Relaxed structures from a DFT study of Ti on In's site in In2O3 (Ia-3)

They can include metastable forms and reference structures, such as a clean host or a free molecule. Learned potentials proposed many of the starting structures, and made any amorphous part.

A periodic cell (In63O96Ti, charge +1), relaxed in HSE06:
160
Lattice="-10.1395 0 10.1395 -10.1395 0 -10.1395 0 -10.1395 -10.1395" pbc="T T T"
In -10.494 -10.119 -17.749
O -8.952 -9.022 -16.78
O -11.718 -8.94 -16.341
In -10.137 -7.6 -15.552
In -7.605 -9.797 -15.209
O -13.646 -8.941 -14.091
O -9.023 -8.576 -14.016
O -11.257 -6.635 -14.018
O -6.258 -9.022 -13.638
In -4.716 -10.119 -12.669
In -12.674 -7.602 -12.671
In -7.608 -7.602 -12.679
In -10.481 -5.07 -12.678
O -11.328 -9.024 -11.707
O -8.945 -6.188 -11.703
O -14.092 -8.574 -11.333
O -3.898 -8.617 -11.288
O -6.174 -6.644 -11.345
O -11.707 -6.253 -11.255
O -11.258 -3.492 -11.333
O -8.561 -8.948 -11.248
In -10.138 -7.606 -10.481
In -12.675 -9.799 -10.139
Ti -2.535 -9.832 -10.14
In -7.602 -5.416 -10.14
In -12.675 -4.716 -10.139
In -15.212 -7.606 -9.797
In -5.061 -7.607 -9.824
In -10.138 -2.532 -9.808
O -11.809 -1.081 -9.132
O -16.789 -8.947 -9.03
O -6.577 -8.948 -9.026
O -1.173 -8.617 -8.991
O -13.643 -6.253 -9.024
O -3.509 -6.299 -9.028
O -8.577 -3.878 -9.025
O -11.258 -8.574 -8.946
O -9.019 -6.64 -8.941
O -14.091 -3.492 -8.946
O -3.745 -9.175 -8.742
O -14.022 -9.024 -8.571
O -16.405 -6.188 -8.575
O -6.256 -6.194 -8.582
O -11.333 -3.897 -8.576
O -8.998 -1.122 -8.584
In -17.742 -7.602 -7.599
In -12.675 -7.602 -7.607
In -7.592 -7.605 -7.601
In -2.523 -7.608 -7.621
In -14.869 -5.07 -7.601
In -9.798 -5.065 -7.606
In -4.732 -5.075 -7.6
In -12.693 -2.518 -7.611
In -7.612 -2.537 -7.603
O -8.934 -9.024 -6.632
O -11.334 -6.174 -6.636
O -1.194 -6.19 -6.644
O -16.405 -3.955 -6.637
O -6.267 -3.956 -6.633
O -14.014 -1.098 -6.641
O -16.326 -8.576 -6.262
O -6.156 -8.588 -6.283
O -3.948 -6.659 -6.281
O -14.092 -6.635 -6.261
O -9.03 -3.502 -6.266
O -11.261 -1.555 -6.305
O -11.704 -8.941 -6.187
O -18.713 -6.263 -6.182
O -8.573 -6.267 -6.184
O -13.645 -3.868 -6.188
O -3.508 -3.881 -6.179
O -6.641 -1.196 -6.187
In -10.139 -7.605 -5.413
In -15.213 -2.535 -5.412
In -5.069 -2.533 -5.403
In -7.605 -9.805 -5.069
In -12.678 -5.414 -5.068
In -2.532 -5.414 -5.071
In -17.745 -4.726 -5.069
In -7.605 -4.728 -5.07
In -12.677 -0.337 -5.068
In -15.213 -7.6 -4.727
In -5.071 -7.605 -4.726
In -10.141 -2.533 -4.736
O -16.776 -6.263 -3.956
O -6.637 -6.267 -3.955
O -11.702 -3.881 -3.96
O -1.565 -3.868 -3.952
O -8.569 -1.196 -3.952
O -13.632 -8.94 -3.938
O -9.054 -8.587 -3.856
O -11.262 -6.659 -3.858
O -16.323 -3.503 -3.875
O -6.18 -3.502 -3.873
O -14.091 -1.564 -3.88
O -3.949 -1.555 -3.834
O -6.276 -9.024 -3.507
O -14.016 -6.19 -3.495
O -3.876 -6.174 -3.503
O -19.084 -3.955 -3.502
O -8.943 -3.956 -3.507
O -11.329 -1.119 -3.521
In -12.687 -7.608 -2.517
In -7.618 -7.605 -2.538
In -15.553 -5.066 -2.538
In -10.478 -5.076 -2.539
In -5.413 -5.065 -2.533
In -17.739 -2.536 -2.538
In -12.674 -2.54 -2.538
In -7.598 -2.538 -2.536
In -2.517 -2.518 -2.528
In -14.868 0.001 -2.534
In -9.792 -0.003 -2.535
O -8.954 -6.194 -1.557
O -14.009 -3.962 -1.562
O -3.878 -3.897 -1.563
O -16.407 -1.109 -1.562
O -6.213 -1.122 -1.555
O -11.465 -9.176 -1.397
O -6.191 -6.64 -1.198
O -11.252 -3.519 -1.197
O -19.159 -1.571 -1.194
O -9.006 -1.568 -1.195
O -8.634 -8.948 -1.113
O -11.701 -6.3 -1.11
O -16.773 -3.878 -1.114
O -6.633 -3.878 -1.114
O -13.643 -1.199 -1.117
O -3.401 -1.081 -1.007
In -10.148 -7.607 -0.314
In -15.211 -2.537 -0.34
In -5.073 -2.533 -0.331
In -7.608 -5.416 0.001
In -12.675 -4.735 0
In -17.754 -0.343 -0.001
In -7.596 -0.343 0.001
In -10.139 -2.537 0.34
O -8.577 -3.878 1.115
O -11.706 -1.199 1.117
O -9.035 -6.643 1.207
O -14.098 -3.519 1.198
O -16.343 -1.568 1.195
O -6.191 -1.571 1.195
O -11.34 -3.961 1.562
O -8.942 -1.109 1.562
In -9.796 -5.066 2.539
In -12.675 -2.54 2.538
In -7.611 -2.536 2.539
In -15.558 -0.003 2.535
In -10.481 0.001 2.534
In -5.396 -0.015 2.515
O -14.02 -1.119 3.521
O -9.027 -3.503 3.875
O -11.258 -1.564 3.88
O -6.632 -1.197 3.95
In -12.673 -0.337 5.068
In -10.136 -2.535 5.413
O -8.578 -1.197 6.19
O -11.336 -1.098 6.642
In -9.814 -0.015 7.626

A periodic cell (In63O96Ti, charge +1), relaxed in DD-r2SCAN (23.2% exact exchange):
160
Lattice="-10.079 0 10.079 -10.079 0 -10.079 0 -10.079 -10.079" pbc="T T T"
In -10.431 -10.059 -17.643
O -8.897 -8.97 -16.68
O -11.648 -8.885 -16.241
In -10.077 -7.554 -15.458
In -7.56 -9.738 -15.118
O -13.564 -8.885 -14.01
O -8.973 -8.524 -13.931
O -11.187 -6.595 -13.932
O -6.223 -8.97 -13.556
In -14.78 -10.078 -12.598
In -4.689 -10.059 -12.593
In -12.599 -7.556 -12.596
In -7.563 -7.556 -12.604
In -10.418 -5.039 -12.601
O -11.263 -8.972 -11.637
O -8.889 -6.147 -11.633
O -14.011 -8.521 -11.267
O -6.133 -6.605 -11.28
O -11.189 -3.471 -11.267
O -8.51 -8.891 -11.178
O -3.873 -8.567 -11.218
O -11.637 -6.217 -11.184
In -10.078 -7.56 -10.418
Ti -2.52 -9.768 -10.078
In -12.599 -9.74 -10.078
In -7.557 -5.382 -10.08
In -12.599 -4.688 -10.078
In -5.032 -7.56 -9.763
In -15.121 -7.56 -9.739
In -10.078 -2.515 -9.749
O -11.735 -1.08 -9.077
O -16.689 -8.891 -8.979
O -6.541 -8.891 -8.974
O -3.487 -6.262 -8.977
O -13.562 -6.217 -8.973
O -8.526 -3.851 -8.975
O -1.168 -8.567 -8.939
O -11.188 -8.521 -8.89
O -8.968 -6.599 -8.886
O -14.01 -3.471 -8.89
O -3.727 -9.118 -8.681
O -13.936 -8.972 -8.52
O -6.221 -6.153 -8.53
O -16.31 -6.146 -8.523
O -11.267 -3.877 -8.524
O -8.94 -1.111 -8.532
In -10.419 -10.078 -7.559
In -17.636 -7.556 -7.553
In -12.6 -7.556 -7.561
In -7.548 -7.559 -7.556
In -2.512 -7.563 -7.574
In -14.781 -5.039 -7.556
In -9.74 -5.034 -7.562
In -4.705 -5.044 -7.554
In -12.617 -2.502 -7.565
In -7.567 -2.521 -7.558
O -8.879 -8.972 -6.593
O -1.191 -6.151 -6.605
O -11.269 -6.134 -6.597
O -16.31 -3.933 -6.598
O -6.232 -3.934 -6.593
O -13.928 -1.088 -6.601
O -11.191 -1.546 -6.268
O -16.226 -8.524 -6.226
O -6.118 -8.534 -6.247
O -14.011 -6.595 -6.225
O -3.929 -6.618 -6.244
O -8.979 -3.48 -6.231
O -11.635 -8.885 -6.147
O -18.602 -6.227 -6.142
O -8.521 -6.23 -6.145
O -3.487 -3.855 -6.14
O -13.563 -3.842 -6.147
O -6.602 -1.191 -6.147
In -10.078 -7.559 -5.381
In -15.122 -2.518 -5.379
In -5.039 -2.517 -5.37
In -7.56 -9.745 -5.039
In -12.602 -5.381 -5.037
In -2.517 -5.381 -5.04
In -17.639 -4.697 -5.039
In -7.56 -4.699 -5.039
In -12.601 -0.334 -5.037
In -15.121 -7.554 -4.699
In -5.041 -7.559 -4.697
In -10.081 -2.517 -4.708
O -13.551 -8.885 -3.915
O -16.676 -6.227 -3.936
O -6.598 -6.23 -3.933
O -11.632 -3.855 -3.938
O -1.556 -3.842 -3.931
O -14.01 -1.554 -3.854
O -8.518 -1.191 -3.931
O -9.002 -8.534 -3.831
O -11.191 -6.618 -3.834
O -16.223 -3.481 -3.85
O -6.141 -3.48 -3.847
O -3.929 -1.546 -3.81
O -6.24 -8.972 -3.485
O -13.929 -6.151 -3.473
O -3.851 -6.134 -3.481
O -18.968 -3.933 -3.48
O -8.888 -3.934 -3.485
O -11.264 -1.109 -3.498
In -12.608 -7.563 -2.504
In -7.572 -7.559 -2.522
In -15.459 -5.035 -2.523
In -10.415 -5.044 -2.524
In -5.38 -5.034 -2.516
In -17.633 -2.52 -2.522
In -12.598 -2.524 -2.522
In -7.553 -2.521 -2.52
In -2.503 -2.502 -2.513
In -9.735 -0.002 -2.519
O -13.924 -3.94 -1.553
O -3.853 -3.877 -1.554
O -16.312 -1.1 -1.553
O -8.898 -6.153 -1.548
O -6.18 -1.111 -1.546
O -11.393 -9.118 -1.397
O -6.152 -6.599 -1.192
O -11.182 -3.497 -1.191
O -19.048 -1.56 -1.19
O -8.956 -1.558 -1.189
O -8.579 -8.891 -1.104
O -11.633 -6.262 -1.101
O -16.673 -3.852 -1.105
O -6.594 -3.851 -1.103
O -13.562 -1.193 -1.107
O -3.384 -1.08 -1.001
In -10.087 -7.56 -0.315
In -15.12 -2.521 -0.337
In -5.042 -2.515 -0.328
In -7.563 -5.382 0.002
In -12.599 -4.707 0.001
In -17.647 -0.339 -0.001
In -7.551 -0.339 0.002
In -10.079 -2.521 0.338
O -8.526 -3.852 1.106
O -11.637 -1.193 1.108
O -8.986 -6.605 1.202
O -14.017 -3.497 1.192
O -16.242 -1.558 1.19
O -6.15 -1.56 1.191
O -11.275 -3.94 1.554
O -8.887 -1.1 1.554
In -9.739 -5.035 2.524
In -12.6 -2.524 2.523
In -7.565 -2.52 2.523
In -15.464 -0.002 2.52
In -5.365 -0.013 2.502
O -13.935 -1.109 3.499
O -8.976 -3.481 3.851
O -11.189 -1.554 3.855
O -6.593 -1.19 3.93
In -12.598 -0.334 5.038
In -10.076 -2.518 5.38
O -8.527 -1.19 6.15
O -11.271 -1.088 6.602
In -9.755 -0.013 7.578

A periodic cell (In63O96Ti, charge +1), relaxed in r2SCAN:
160
Lattice="-10.1569 0 10.1569 -10.1569 0 -10.1569 0 -10.1569 -10.1569" pbc="T T T"
In -10.512 -10.136 -17.779
O -8.966 -9.038 -16.81
O -11.739 -8.954 -16.367
In -10.155 -7.612 -15.578
In -7.618 -9.813 -15.235
O -13.668 -8.955 -14.117
O -9.041 -8.589 -14.039
O -11.275 -6.647 -14.041
O -6.27 -9.037 -13.66
In -14.894 -10.155 -12.695
In -4.725 -10.136 -12.691
In -12.696 -7.615 -12.693
In -7.622 -7.614 -12.701
In -10.5 -5.078 -12.699
O -11.349 -9.04 -11.728
O -8.96 -6.196 -11.725
O -14.118 -8.586 -11.353
O -6.184 -6.655 -11.366
O -11.277 -3.496 -11.353
O -8.574 -8.961 -11.266
O -3.907 -8.631 -11.307
O -11.728 -6.264 -11.273
In -10.156 -7.618 -10.499
In -12.697 -9.814 -10.156
Ti -2.54 -9.848 -10.156
In -7.615 -5.424 -10.158
In -12.697 -4.725 -10.156
In -15.238 -7.618 -9.813
In -5.07 -7.618 -9.84
In -10.156 -2.536 -9.824
O -11.828 -1.089 -9.145
O -16.82 -8.961 -9.047
O -6.591 -8.961 -9.042
O -11.276 -8.586 -8.96
O -1.173 -8.631 -9.006
O -9.035 -6.652 -8.956
O -13.666 -6.264 -9.04
O -3.513 -6.308 -9.045
O -8.591 -3.882 -9.043
O -14.116 -3.496 -8.96
O -3.754 -9.189 -8.752
O -14.045 -9.04 -8.585
O -16.434 -6.196 -8.588
O -6.267 -6.203 -8.596
O -11.353 -3.907 -8.588
O -9.011 -1.121 -8.596
In -10.5 -10.155 -7.618
In -17.772 -7.614 -7.612
In -12.697 -7.615 -7.62
In -7.606 -7.617 -7.615
In -2.529 -7.621 -7.634
In -14.894 -5.078 -7.614
In -9.814 -5.074 -7.62
In -4.74 -5.083 -7.612
In -12.713 -2.522 -7.623
In -7.625 -2.541 -7.616
O -1.198 -6.2 -6.657
O -14.036 -1.098 -6.653
O -8.949 -9.04 -6.645
O -11.355 -6.183 -6.648
O -16.434 -3.962 -6.65
O -6.279 -3.964 -6.646
O -16.353 -8.589 -6.273
O -6.166 -8.6 -6.293
O -3.957 -6.671 -6.291
O -14.118 -6.647 -6.272
O -9.046 -3.506 -6.277
O -11.278 -1.559 -6.314
O -11.726 -8.955 -6.196
O -18.744 -6.273 -6.191
O -8.586 -6.278 -6.194
O -13.666 -3.873 -6.196
O -3.513 -3.886 -6.189
O -6.654 -1.199 -6.196
In -10.157 -7.617 -5.423
In -15.239 -2.538 -5.421
In -5.078 -2.537 -5.412
In -7.618 -9.82 -5.078
In -12.7 -5.423 -5.076
In -2.537 -5.423 -5.08
In -17.775 -4.732 -5.078
In -7.618 -4.735 -5.078
In -12.698 -0.337 -5.075
In -15.239 -7.612 -4.735
In -5.08 -7.617 -4.733
In -10.159 -2.537 -4.744
O -16.806 -6.273 -3.965
O -6.651 -6.278 -3.962
O -11.723 -3.886 -3.967
O -1.57 -3.873 -3.959
O -8.583 -1.199 -3.96
O -13.654 -8.954 -3.946
O -9.07 -8.6 -3.863
O -11.28 -6.671 -3.864
O -16.35 -3.506 -3.881
O -6.19 -3.506 -3.879
O -14.117 -1.568 -3.885
O -3.958 -1.559 -3.842
O -6.288 -9.04 -3.511
O -14.039 -6.2 -3.499
O -3.882 -6.183 -3.507
O -19.116 -3.962 -3.506
O -8.958 -3.964 -3.51
O -11.35 -1.119 -3.523
In -12.707 -7.621 -2.522
In -7.631 -7.617 -2.541
In -15.58 -5.073 -2.542
In -10.497 -5.083 -2.543
In -5.422 -5.074 -2.536
In -17.77 -2.539 -2.542
In -12.696 -2.543 -2.541
In -7.611 -2.541 -2.54
In -2.524 -2.522 -2.533
In -9.809 -0.002 -2.538
O -8.969 -6.203 -1.56
O -14.033 -3.969 -1.566
O -3.884 -3.907 -1.568
O -16.437 -1.109 -1.566
O -6.226 -1.121 -1.559
O -11.483 -9.189 -1.404
O -6.201 -6.652 -1.2
O -11.27 -3.522 -1.199
O -19.195 -1.574 -1.197
O -9.023 -1.571 -1.197
O -8.646 -8.961 -1.113
O -11.724 -6.308 -1.111
O -16.803 -3.883 -1.116
O -6.646 -3.882 -1.113
O -13.666 -1.201 -1.117
O -3.408 -1.089 -1.011
In -10.166 -7.618 -0.315
In -15.237 -2.54 -0.341
In -5.08 -2.536 -0.332
In -7.621 -5.424 0.002
In -12.697 -4.742 0.001
In -17.785 -0.342 -0.001
In -7.609 -0.343 0.002
In -10.156 -2.54 0.342
O -8.59 -3.883 1.117
O -11.728 -1.201 1.118
O -9.052 -6.655 1.21
O -14.124 -3.522 1.2
O -16.37 -1.571 1.198
O -6.199 -1.574 1.198
O -11.36 -3.968 1.567
O -8.957 -1.109 1.567
In -9.814 -5.073 2.544
In -12.698 -2.543 2.542
In -7.623 -2.539 2.543
In -15.585 -0.002 2.539
In -5.405 -0.013 2.52
O -14.044 -1.119 3.524
O -9.043 -3.506 3.882
O -11.277 -1.568 3.886
O -6.645 -1.198 3.958
In -12.695 -0.337 5.076
In -10.154 -2.538 5.422
O -8.592 -1.198 6.2
O -11.357 -1.098 6.655
In -9.831 -0.013 7.638
